Relaxed structures from a DFT study of a 4-layer stack of InSe in AbbA BccB AbbA BccB stacking; sites lettered from the bottom, anions in capitals

They can include metastable forms, forms that only their symmetry keeps from distorting, and reference structures, such as a clean host or a free molecule. Many lattices were held, and may come from another functional.

A free-standing sheet (8 In and 8 Se atoms), relaxed in r2SCAN+rVV10:
16
Lattice="3.4685 -2.0026 0 3.4685 2.0026 0 0 0 45" pbc="T T F"
Se 0 0 7.121
In 2.312 0 8.401
In 2.312 0 11.19
Se 0 0 12.469
Se 2.312 0 15.594
In 4.625 0 16.873
In 4.625 0 19.661
Se 2.312 0 20.94
Se 0 0 24.059
In 2.312 0 25.339
In 2.312 0 28.126
Se 0 0 29.406
Se 2.312 0 32.532
In 4.625 0 33.811
In 4.625 0 36.599
Se 2.312 0 37.879

A free-standing sheet (8 In and 8 Se atoms), relaxed in rev-vdW-DF2:
16
Lattice="3.4942 -2.0174 0 3.4942 2.0174 0 0 0 46" pbc="T T F"
Se 0 0 7.673
In 2.329 0 8.972
In 2.329 0 11.776
Se 0 0 13.079
Se 2.329 0 16.09
In 4.659 0 17.39
In 4.659 0 20.195
Se 2.329 0 21.495
Se 0 0 24.503
In 2.329 0 25.805
In 2.329 0 28.61
Se 0 0 29.911
Se 2.329 0 32.924
In 4.659 0 34.224
In 4.659 0 37.028
Se 2.329 0 38.327

A free-standing sheet (8 In and 8 Se atoms), relaxed in LDA:
16
Lattice="3.422 -1.9757 0 3.422 1.9757 0 0 0 45" pbc="T T F"
Se 0 0 7.575
In 2.281 0 8.856
In 2.281 0 11.599
Se 0 0 12.886
Se 2.281 0 15.751
In 4.563 0 17.036
In 4.563 0 19.78
Se 2.281 0 21.065
Se 0 0 23.932
In 2.281 0 25.219
In 2.281 0 27.962
Se 0 0 29.249
Se 2.281 0 32.117
In 4.563 0 33.402
In 4.563 0 36.144
Se 2.281 0 37.426
